Relaxed crystal structures

BeFeGaO4 (P21/m), relaxed in r2SCAN+U:
{"group": "P2_1/m", "cell": {"a": 7.815, "b": 3.003, "c": 7.818, "beta": 118.87}, "sites": [["Be", "2e", 0.1765, 0.25, 0.7653], ["Ga", "2e", 0.2023, 0.25, 0.3971], ["Fe", "2e", 0.586, 0.25, 0.8395], ["O", "2e", 0.3176, 0.25, 0.664], ["O", "2e", 0.3315, 0.25, 1.0045], ["O", "2e", 0.9387, 0.25, 0.2829], ["O", "2e", 0.7085, 0.25, 0.6771]]}

BeGa2O4 (P21/m), no spin, relaxed in r2SCAN+U:
{"group": "P2_1/m", "cell": {"a": 7.74, "b": 3.005, "c": 7.742, "beta": 119.2}, "sites": [["Be", "2e", 0.1777, 0.25, 0.7699], ["Ga", "2e", 0.2058, 0.25, 0.3973], ["Ga", "2e", 0.5858, 0.25, 0.8385], ["O", "2e", 0.3199, 0.25, 0.6673], ["O", "2e", 0.3319, 0.25, 1.0111], ["O", "2e", 0.9394, 0.25, 0.2805], ["O", "2e", 0.7024, 0.25, 0.6753]]}

BiFeO3 (R-3), relaxed in r2SCAN+U:
{"group": "R-3", "cell": {"a": 5.206, "c": 19.951}, "sites": [["Bi", "6c", 0, 0, 0.3953], ["Fe", "6c", 0, 0, 0.1663], ["O", "18f", 0.3326, 0.02, 0.2222]]}

BaFeSiO4 (P21), relaxed in r2SCAN+U:
{"group": "P2_1", "cell": {"a": 5.17, "b": 8.841, "c": 5.303, "beta": 118.53}, "sites": [["Ba", "2a", 0.0094, 0, 0.0074], ["Fe", "2a", 0.3444, 0.7905, 0.6809], ["Si", "2a", 0.3356, 0.1997, 0.6562], ["O", "2a", 0.0689, 0.263, 0.3572], ["O", "2a", 0.3035, 0.0178, 0.6656], ["O", "2a", 0.3264, 0.2703, 0.9365], ["O", "2a", 0.3441, 0.7395, 0.3222]]}

BaFeBO4 (P31c), relaxed in r2SCAN+U:
{"group": "P31c", "cell": {"a": 5.015, "c": 8.615}, "sites": [["Ba", "2a", 0, 0, 0.255], ["Fe", "2b", "1/3", "2/3", 0.0467], ["B", "2b", "1/3", "2/3", 0.438], ["O", "2b", "1/3", "2/3", 0.2639], ["O", "6c", 0.6638, 0.6118, -0.0084]]}

SrFeSiO4 (Cc), relaxed in r2SCAN+U:
{"group": "Cc", "cell": {"a": 5.363, "b": 8.759, "c": 8.47, "beta": 85.84}, "sites": [["Sr", "4a", 0.02, -0.0141, 0.25], ["Fe", "4a", 0.9755, 0.3329, 0.0234], ["Si", "4a", 0.9506, 0.3009, 0.4244], ["O", "4a", 0.8567, 0.2726, 0.2468], ["O", "4a", 0.3442, 0.349, 0.0246], ["O", "4a", 0.8193, 0.5434, -0.0053], ["O", "4a", 0.7542, 0.1973, 0.9129]]}

BaFeBO4 (P312), relaxed in r2SCAN+U:
{"group": "P312", "cell": {"a": 5.029, "c": 8.555}, "sites": [["Ba", "1a", 0, 0, 0], ["Ba", "1b", 0, 0, 0.5], ["Fe", "2h", "1/3", "2/3", 0.2179], ["B", "2i", "2/3", "1/3", 0.3236], ["O", "1c", "1/3", "2/3", 0], ["O", "1f", "2/3", "1/3", 0.5], ["O", "6l", 0.6628, 0.6092, 0.2669]]}

AgMn2FeO6 (C2/m), relaxed in r2SCAN+U:
{"group": "C2/m", "cell": {"a": 5.041, "b": 8.722, "c": 5.898, "beta": 96.6}, "sites": [["Fe", "2a", 0, 0, 0], ["Mn", "4g", 0, 0.3304, 0], ["Ag", "2d", 0.5, 0, 0.5], ["O", "4i", 0.6697, 0, 0.1719], ["O", "8j", 1.1986, 0.1729, 0.1668]]}

YMnFeO4 (P2/m), relaxed in r2SCAN+U:
{"group": "P2/m", "cell": {"a": 6.086, "b": 3.488, "c": 8.724, "beta": 103.82}, "sites": [["Y", "1a", 0, 0, 0], ["Y", "1e", 0.5, 0.5, 0], ["Fe", "2m", 0.2075, 0, 0.6405], ["Mn", "2n", 0.7114, 0.5, 0.6436], ["O", "2m", 0.2913, 0, 0.8706], ["O", "2n", 0.7899, 0.5, 0.8818], ["O", "2m", 0.1129, 0, 0.3853], ["O", "2n", 0.6446, 0.5, 0.3848]]}
